Relaxed structures: amorphous Sb32As11Te57

A learned potential made each cell by melting and quenching, and DFT then relaxed it at 0 K.

A cell of the glass, with its volume free (As11Sb31Te56), relaxed in r2SCAN+rVV10:
98
Lattice="15.0369 0 0 0 15.0369 0 0 0 15.0369" pbc="T T T"
Te 10.37 2.889 0.098
Te 13.086 2.376 0.449
Te 2.301 1.938 0.458
Sb 0.393 14.91 0.909
Te 13.405 7.34 1.023
As 2.169 12.868 1.084
Te 5.528 3.462 1.304
Te 5.733 7.675 1.301
Te 5.668 11.589 1.294
Te 3.227 6.569 1.355
As 7.238 5.405 1.723
Te 0.679 9.777 1.77
Te 9.105 8.159 1.92
Sb 10.304 14.014 1.878
Te 7.685 0.179 2.044
Sb 11.419 10.367 2.348
Te 0.72 4.48 2.473
Sb 9.443 3.118 2.792
Te 13.084 12.653 3.125
As 9.31 11.909 3.228
As 1.455 11.798 3.276
Te 4.03 15.012 3.322
Sb 13.588 2.57 3.442
Sb 6.242 13.199 3.565
As 11.19 4.934 3.672
Te 11.084 0.93 3.83
Te 0.438 0.553 3.872
Sb 5.54 2.346 3.935
Sb 14.033 6.411 3.857
Te 3.792 10.781 4.226
Sb 5.313 7.62 4.377
Te 1.405 7.855 4.419
Te 7.078 5.369 4.488
Sb 9.653 7.077 4.487
Te 12.039 9.02 4.715
Te 3.437 3.982 4.893
Te 7.328 9.495 4.944
Te 9.774 12.164 5.778
Sb 12.628 12.153 5.839
Sb 11.25 3.703 6.096
Te 14.663 4.292 6.12
Te 8.445 0.58 6.2
Te 0.307 9.297 6.527
Sb 2.184 2.096 6.573
Te 12.917 14.955 6.675
Te 1.662 12.97 6.762
As 4.516 0.707 7.03
Te 8.452 3.217 7.029
Sb 2.941 10.392 6.982
Te 4.675 7.495 7.314
Te 11.396 6.083 7.616
Sb 6.948 9.078 7.848
Te 5.939 11.737 7.9
As 14.002 5.869 8.098
Sb 10.413 14.753 8.133
Te 5.346 2.585 8.657
Sb 3.412 13.992 8.773
Sb 14.324 13.219 8.896
Te 2.691 3.527 9.085
Te 12.183 9.395 9.222
Te 10.831 2.367 9.26
Te 1.013 0.44 9.418
Te 7.913 5.606 9.548
As 13.41 1.863 9.842
Te 7.405 14.537 9.803
Te 9.369 11.133 9.995
As 14.706 8.954 10.138
Te 14.545 4.271 10.178
Sb 4.91 5.957 10.206
Te 2.244 7.349 10.418
Sb 6.775 11.94 10.734
Sb 10.012 8.352 10.814
Te 12.1 13.879 10.94
Te 6.089 8.452 10.971
Sb 3.554 9.806 10.964
Te 0.406 11.401 11.032
Sb 4.217 0.692 11.485
Sb 8.992 4.287 11.764
Te 11.465 5.679 11.907
Sb 8.578 0.372 12.232
As 13.031 0.988 12.166
Sb 12.752 10.879 12.347
Sb 1.977 2.259 12.686
Te 14.171 8.349 12.659
Te 4.368 4.916 12.931
Te 3.73 13.276 12.859
Te 0.336 14.88 12.861
Te 6.296 1.808 13.101
Sb 2.344 6.851 13.543
Te 10.217 9.367 13.477
Te 8.018 12.994 13.648
Te 7.78 6.052 13.689
Te 3.392 9.502 13.769
Sb 10.449 6.674 14.56
As 0.755 11.375 14.695
Te 13.231 12.359 14.7
Sb 5.669 14.068 14.884
Sb 14.522 5.009 15.014

A cell of the glass, with its volume free (As11Sb33Te58), relaxed in r2SCAN+rVV10:
102
Lattice="15.2471 0 0 0 15.2471 0 0 0 15.2471" pbc="T T T"
Te 15.152 5.074 0.288
Te 7.489 3.724 0.917
As 12.888 6.758 0.886
Te 6.902 7.964 0.86
Sb 2.205 12.045 1.031
Te 3.567 5.828 1.272
Te 2.82 8.513 1.281
Te 13.472 14.241 1.27
Te 6.435 14.887 1.513
Te 11.742 2.087 1.92
Te 10.852 8.645 1.912
As 9.844 13.087 1.939
Te 1.957 14.687 1.88
As 0.376 8.457 2.323
Sb 12.296 11.966 2.431
Sb 10.366 4.581 2.522
Te 8.177 11.141 2.601
Sb 14.525 3.848 2.715
Sb 6.169 6.009 2.782
Te 3.873 2.688 2.862
Sb 6.628 2.059 3.006
Te 0.348 11.018 2.966
As 12.764 5.831 3.178
Te 9.133 7.182 3.826
Te 4.093 11.624 3.765
Te 5.174 8.393 4.206
Sb 6.602 12.803 4.308
Te 9.55 14.373 4.276
Te 1.266 5.322 4.381
Sb 11.409 1.415 4.625
Te 14.394 14.981 4.556
As 0.074 7.619 4.701
Te 9.355 3.355 5.038
Sb 2.65 13.643 5.168
As 4.782 0.052 5.353
Sb 12.534 13.146 5.656
Sb 3.398 2.316 5.814
Sb 11.291 7.251 5.828
Te 10.656 9.99 5.754
Te 5.803 3.853 6.101
Sb 7.149 8.651 6.227
Sb 3.641 6.593 6.346
Te 13.084 3.995 6.492
Te 1.711 8.698 6.474
Te 14.55 11.311 6.636
Te 6.681 11.416 6.86
Te 0.438 0.419 6.973
Te 8.058 0.536 7.032
Te 9.24 6.199 7.612
As 3.001 13.006 7.753
Sb 10.647 3.688 7.883
Sb 5.471 14.699 7.885
Te 12.056 14.796 7.988
Sb 9.509 13.567 8.062
Sb 12.053 10.616 8.242
Te 2.277 4.864 8.305
Te 5.452 7.581 8.354
As 3.794 10.75 8.368
Te 13.055 7.985 8.607
Sb 0.494 12.999 8.713
Te 3.877 1.636 8.895
Sb 5.489 3.99 8.969
Sb 14.375 4.68 9.078
Te 9.289 9.981 9.582
Te 7.949 2.69 9.867
Te 1.55 10.31 9.855
Te 15.038 2.059 10.041
Sb 10.67 7.215 10.108
Te 5.312 11.69 10.376
Te 11.894 4.541 10.529
Sb 2.688 6.445 10.674
Te 13.279 11.863 11.032
Te 9.207 13.812 10.953
Te 2.525 14.291 11.044
Sb 10.706 0.98 11.305
Sb 6.652 9.069 11.466
Te 0.08 6.092 11.78
As 14.113 9.561 11.934
Sb 10.42 11.021 11.995
Te 3.952 4.325 12.096
Sb 2.924 11.671 12.138
Te 8.065 6.432 12.185
Te 5.679 0.738 12.437
As 12.997 0.166 12.505
Sb 0.591 3.229 12.562
Sb 7.19 3.181 12.551
Te 11.848 8.342 12.641
Te 4.26 8.531 13.052
Te 1.426 0.202 13.289
Te 7.896 10.521 13.563
Te 9.401 1.744 13.779
Te 13.434 2.411 13.857
Te 0.321 12.268 13.982
Sb 7.437 14.539 14.05
Sb 5.459 6.168 14.057
Te 4.824 12.892 14.337
As 14.629 9.868 14.401
Te 11.554 14.377 14.449
Sb 9.363 7.669 14.572
Te 11.018 5.278 14.836
Sb 3.844 0.252 15.087
Te 12.177 10.59 15.162

A cell of the glass, with its volume free (As11Sb31Te56), relaxed in r2SCAN+rVV10:
98
Lattice="14.8999 0 0 0 14.8999 0 0 0 14.8999" pbc="T T T"
As 12.358 1.943 0.156
Te 10.552 8.658 0.252
Te 5.739 12.692 0.438
Sb 3.15 0.908 0.452
Sb 5.377 5.572 0.465
Te 14.15 10.34 0.81
Sb 12.762 6.031 1.046
Sb 10.61 0.127 1.373
Sb 7.345 2.459 1.389
Te 14.083 3.454 1.535
As 11.864 11.307 1.73
Sb 8.732 6.997 2.042
Te 1.784 13.522 2.123
Te 5.565 8.851 2.221
Te 2.591 5.895 2.303
Te 10.542 4.839 2.528
Sb 3.772 11.383 2.574
Te 8.556 12.19 2.553
Te 5.521 0.684 2.756
Te 12.974 13.505 2.925
Te 3.951 3.62 3.493
Te 13.801 7.339 3.47
Te 9.424 1.626 3.585
Te 1.668 1.962 3.708
Te 6.696 5.264 3.672
Te 1.815 9.738 4.206
Sb 0.32 4.858 4.307
Sb 3.673 7.626 4.343
Sb 7.54 14.457 4.444
Sb 7.299 10.629 4.546
Te 9.684 8.326 4.631
Sb 10.999 12.807 4.95
Te 5.023 12.432 4.953
Sb 11.594 6.112 5.161
Sb 13.7 1.133 5.295
Te 12.73 10.644 5.778
Te 0.746 13.027 5.755
Sb 7.518 6.656 6.051
Te 13.399 3.743 6.363
Te 9.312 4.506 6.397
Te 1.586 6.44 6.401
Te 6.493 1.615 6.597
Sb 2.988 3.89 6.825
Te 8.611 11.897 6.821
As 0.816 0.442 7.025
Te 3.766 0.789 7.044
Te 11.778 14.683 6.971
Sb 2.492 11.103 7.069
Te 5.067 9.122 7.481
Sb 10.642 9.41 7.606
Te 5.478 4.915 7.861
Te 12.542 7.144 7.888
Sb 13.652 12.041 8.181
Sb 8.919 1.899 8.34
Te 0.45 9.689 8.485
As 5.631 13.02 8.463
As 6.783 10.791 8.748
Sb 10.281 5.5 9.093
Te 8.488 7.926 9.092
Te 14.549 0.195 9.327
As 5.173 7.173 9.329
Te 11.759 2.858 9.427
Te 1.665 3.461 9.356
Te 3.322 12.486 9.601
Sb 2.778 0.719 9.835
Te 11.533 10.957 9.833
Te 2.62 7.123 9.977
Te 8.987 14.414 9.97
Te 8.023 3.783 10.375
As 6.486 13.891 10.669
Te 5.504 1.399 10.823
Sb 3.313 4.81 11.516
Te 6.003 10.311 11.454
Sb 10.246 2.176 11.822
Te 13.966 4.123 11.81
Te 10.949 6.711 11.783
Te 14.826 12.161 11.763
Sb 1.955 10.1 11.89
Te 12.323 14.832 11.907
Sb 8.099 6.881 12.02
Te 14.748 8.098 12.08
Te 8.478 11.08 12.468
Te 1.36 1.209 13.06
Te 4.58 7.053 13.145
Sb 12.969 10.44 13.092
Sb 11.627 4.352 13.372
Sb 1.236 4.388 13.645
As 3.95 13.791 13.741
As 8.271 8.9 13.895
Te 5.128 2.969 14.123
Sb 13.894 14.767 14.21
Te 8.457 0.747 14.347
Sb 5.19 10.008 14.374
Te 11.258 12.619 14.362
Te 8.176 5.251 14.5
Te 0.633 7.105 14.536
As 1.859 12.646 14.509
As 2.508 10.265 14.602

A cell of the glass, with its volume free (As11Sb33Te58), relaxed in r2SCAN+rVV10:
102
Lattice="15.1651 0 0 0 15.1651 0 0 0 15.1651" pbc="T T T"
Te 5.603 5.64 0.065
Sb 3.91 7.994 0.176
Sb 13.387 4.315 0.46
Sb 7.394 10.383 0.621
Te 0.11 9.542 0.663
Sb 3.366 11.367 0.809
Te 5.801 1.857 1.013
Te 0.627 5.86 0.963
Te 5.844 12.791 1.107
Te 8.969 14.743 1.249
Sb 11.891 0.368 1.269
Te 14.682 1.754 1.328
Sb 11.984 10.968 1.583
Te 9.304 5.151 1.768
Sb 4.107 3.95 2.132
Te 1.613 13.177 2.102
Te 6.236 8.643 2.508
Sb 7.946 2.376 2.954
Sb 11.939 4.614 3.048
Sb 9.358 7.762 2.95
Te 12.895 13.459 2.954
Te 9.511 11.238 3.158
Sb 4.497 14.803 3.166
Te 12.3 7.843 3.368
Te 11.489 1.812 3.637
Sb 0.343 6.833 3.655
Te 3.13 6.644 3.936
Sb 3.11 10.206 4.006
Te 2.849 1.87 4.206
Te 6.349 4.461 4.225
Te 0.405 11.015 4.178
Te 6.88 0.236 4.648
Te 14.756 4.368 4.775
Sb 6.804 11.084 4.827
Sb 10.479 13.214 5.054
Te 4.284 12.561 5.244
Te 9.282 7.005 5.709
Te 14.717 15.163 5.811
Sb 4.992 2.637 5.975
As 11.834 7.576 5.973
Te 9.291 3.025 6.07
Te 12.354 11.331 6.132
Te 5.95 8.563 6.158
Te 15.028 8.915 6.162
Sb 2.948 8.628 6.461
Sb 12.395 5.037 6.825
Te 8.222 12.391 6.885
Te 1.243 13.091 6.984
Te 3.62 5 7.075
Te 10.736 0.974 7.301
Sb 14.736 1.972 7.744
Te 5.073 14.221 8.048
Sb 10.424 10.243 8.154
Te 14.818 5.486 8.337
As 7.076 7.714 8.407
Te 8.31 4.059 8.534
Sb 13.955 12.435 8.507
As 2.066 1.65 8.638
Te 2.802 10.764 8.567
Te 6.431 1.389 8.895
Te 10.51 6.141 8.904
Sb 0.015 9.763 8.981
Sb 8.793 14.875 9.086
As 4.934 4.752 9.335
Sb 2.471 14.228 9.364
Te 12.197 8.553 9.627
As 5.039 7.214 9.726
Te 7.548 9.952 9.74
Te 13.046 0.556 9.808
Te 10.991 12.379 9.991
Sb 11.689 3.888 10.945
Te 14.887 14.015 11.044
As 9.382 1.37 11.083
Te 14.129 5.323 11.084
Sb 1.499 2.279 11.187
Te 3.057 4.726 11.344
Te 6.929 13.311 11.421
Te 7.491 4.303 11.624
Te 8.771 8.184 11.552
As 11.274 0.095 12.045
Te 3.714 0.674 12.004
Sb 6.304 6.838 12.112
Te 14.267 10.281 12.06
As 7.53 0.506 12.511
Sb 10.62 10.826 12.59
Te 2.722 8.21 12.724
Sb 10.106 5.386 12.923
As 12.343 2.093 13.023
Te 2.692 12.297 13.331
Sb 4.79 3.363 13.431
As 8.384 12.239 13.38
Sb 15.141 7.895 13.541
Te 5.517 9.672 13.736
As 9.307 14.487 13.838
Te 14.988 0.458 13.98
Sb 15.096 11.93 14.22
Te 12.176 7.075 14.354
Te 11.926 12.632 14.44
Te 10.372 2.993 14.507
Sb 2.572 15.086 14.573
Te 2.397 3.017 14.969
Te 10.137 8.921 15.128

A cell of the glass, with its volume free (As11Sb31Te56), relaxed in r2SCAN+rVV10:
98
Lattice="15.0217 0 0 0 15.0217 0 0 0 15.0217" pbc="T T T"
Sb 1.508 10.192 0.024
Te 9.937 0.907 0.109
Te 9.223 11.646 0.057
Te 6.248 10.114 0.327
Te 12.613 5.158 0.575
Sb 11.321 13.521 0.578
Te 1.48 6.172 0.879
Te 5.259 4.677 1.334
Sb 7.844 5.851 1.396
Te 4.162 8.84 1.613
As 14.429 3.156 1.766
Te 14.525 13.996 1.754
As 12.656 10.913 2.181
As 9.148 10.179 2.341
Te 9.43 3.776 2.387
Te 12.882 8.371 2.652
Te 3.579 0.192 2.924
Te 1.479 10.907 2.97
Te 7.941 13.957 3.007
As 10.556 13.724 3.162
Te 0.825 0.886 3.323
Te 12.707 2.095 3.431
Sb 7.01 11.367 3.526
As 14.275 12.08 3.676
Te 6.587 2.604 3.785
Te 4.063 5.785 3.769
As 10.773 11.307 3.753
Te 7.723 7.186 3.987
Sb 0.825 8.312 4.06
Sb 10.325 5.93 4.451
Te 2.403 3.705 4.908
Te 13.769 5.788 4.997
Sb 4.366 1.498 5.296
Sb 8.758 1.651 5.349
Te 3.355 8.397 5.581
Te 3.561 12.259 5.691
Sb 6.266 5.35 5.876
Te 12.955 13.747 5.909
Te 14.369 9.766 5.985
Sb 12.804 3.343 6.242
Te 7.794 11.046 6.311
Te 10.516 8.127 6.455
As 9.411 13.09 6.502
Te 9.557 4.207 6.583
Sb 1.981 14.318 6.817
As 11.447 11.688 6.929
Te 0.478 2.312 7.132
Sb 13.119 7.422 7.261
Sb 1.626 5.957 7.425
Te 6.258 7.748 7.445
Te 11.653 0.693 7.515
Te 7.137 0.823 7.459
Sb 2.341 10.091 7.654
Sb 5.52 12.711 7.937
Te 4.133 4.579 8.175
Sb 14.816 12.981 8.354
Te 12.819 4.563 9.038
Sb 9.298 14.097 9.023
As 0.395 4.151 9.081
Te 3.596 14.606 9.097
Te 4.658 10.36 9.296
Sb 13.929 0.599 9.384
Te 1.475 7.89 9.407
Te 8.956 8.523 9.38
As 4.88 6.713 9.516
Te 11.559 12.138 9.47
Te 11.624 8.291 10.456
Te 7.176 12.939 10.476
Te 1.479 12.441 10.742
Sb 6.988 5.533 10.761
Te 5.655 2.043 10.892
Te 1.424 1.485 11.19
Sb 8.512 1.995 11.435
Te 14.541 10.444 11.421
Sb 7.679 9.721 11.668
Te 3.124 5.14 11.801
Te 12.746 14.683 11.863
Te 14.405 6.561 12.026
Sb 10.317 6.201 12.151
As 5.445 4.119 12.504
Te 3.086 9.272 12.571
Sb 10.448 10.165 12.591
Sb 4.146 0.224 12.663
Sb 12.629 4.504 12.676
Sb 0.327 14.334 12.861
Te 6.927 7.282 12.982
Sb 8.603 14.52 13.007
Sb 4.844 11.43 13.236
Sb 1.191 3.381 13.372
Te 8.782 3.684 13.597
Te 14.03 11.407 13.958
Te 10.731 7.96 14.348
Sb 3.813 7.001 14.352
Te 6.215 14.59 14.526
Te 13.904 1.638 14.682
Te 3.301 2.015 14.667
Sb 14.095 7.491 14.877
Te 2.985 12.606 15.019

A cell of the glass, with its volume free (As11Sb33Te58), relaxed in r2SCAN+rVV10:
102
Lattice="15.2123 0 0 0 15.2123 0 0 0 15.2123" pbc="T T T"
Te 4.582 7.5 0.144
Te 6.552 11.026 0.177
Sb 14.207 4.263 0.649
Te 8.693 6.618 0.631
Sb 0.625 7.806 0.587
Te 10.305 10.005 0.62
Sb 0.389 12.877 0.699
Te 13.811 0.409 0.764
Te 1.833 5.185 0.813
Sb 2.779 15.121 0.877
Sb 7.574 14.086 1.485
Te 4.633 2.103 1.576
Te 13.312 6.882 1.554
Sb 11.684 12.264 1.635
Sb 3.876 10.403 1.659
As 8.134 10.251 2.141
Te 8.628 1.308 2.617
Te 6.474 6.032 2.554
Sb 0.362 1.037 2.867
Te 3.452 13.153 2.892
Te 1.593 8.821 3.006
Sb 13.555 3.076 3.273
Te 10.623 4.827 3.325
Te 13.062 10.344 3.283
As 8.73 12.403 3.284
Sb 2.297 4.073 3.464
Sb 0.216 11.848 3.548
Te 11.057 0.252 3.585
Te 10.274 7.825 3.997
Sb 5.597 1.017 4.073
Sb 13.993 14.345 4.345
Te 4.069 6.119 4.419
Te 5.783 9.793 4.61
Te 15.117 5.015 4.685
Sb 6.402 12.577 4.732
Sb 8.35 5.793 4.786
Te 3.149 1.504 5.624
Te 6.916 3.125 5.589
Sb 3.124 10.283 5.613
Te 9.579 10.051 5.769
Sb 12.407 7.115 5.976
Te 11.412 13.092 6.018
Te 10.984 2.022 6.236
Te 15.126 10.696 6.558
Te 14.919 0.099 6.804
Sb 4.755 4.506 6.839
As 3.596 12.626 6.793
Te 7.302 0.051 7.162
As 7.368 12.625 7.263
As 11.38 9.229 7.467
Te 1.233 5.098 7.713
Te 10.453 5.839 7.696
Sb 12.215 0.006 7.764
Te 3.432 8.543 7.837
Sb 4.53 0.312 7.872
Sb 6.098 9.475 7.928
Te 6.726 6.173 8.014
Sb 12.789 11.44 8.013
Te 14.771 7.288 8.153
Sb 1.388 12.386 8.446
As 5.301 12.037 8.489
As 10.801 3.361 8.626
Te 13.408 3.36 9.022
Te 5.059 2.634 9.44
Sb 9.168 9.127 9.387
Te 9.698 11.943 9.454
Sb 12.736 6.296 10.042
Te 2.217 10.303 10.196
Sb 2.352 2.584 10.413
Te 2.111 5.576 10.376
Te 2.645 14.713 10.508
Sb 4.912 6.939 10.675
Te 12.913 9.127 10.727
Te 6.535 9.454 10.831
Te 9.822 0.308 10.897
Te 13.969 0.072 11.018
Te 8.495 2.622 11.617
Te 9.878 6.324 11.612
Te 0.108 11.562 11.64
As 10.47 8.905 11.716
Te 6.839 13.412 11.702
Sb 14.478 3.101 11.849
Te 11.32 12.182 11.762
As 11.869 2.961 12.354
Te 6.224 5.225 12.499
As 11.867 0.493 12.614
Sb 5.201 0.662 12.567
Te 14.123 5.967 12.626
Sb 0.848 14.153 12.61
Te 3.148 7.837 12.942
Te 4.449 12.225 12.883
Te 3.224 2.93 13.092
Sb 8.832 11.915 13.376
Sb 7.02 7.657 13.861
Te 7.257 2.006 14.018
Sb 11.47 6.403 14.069
Te 0.75 1.865 14.382
Te 13.365 11.745 14.562
As 4.853 14.195 14.606
Te 2.137 10.9 14.659
Te 11.267 3.661 14.82
Te 9.735 14.109 14.89
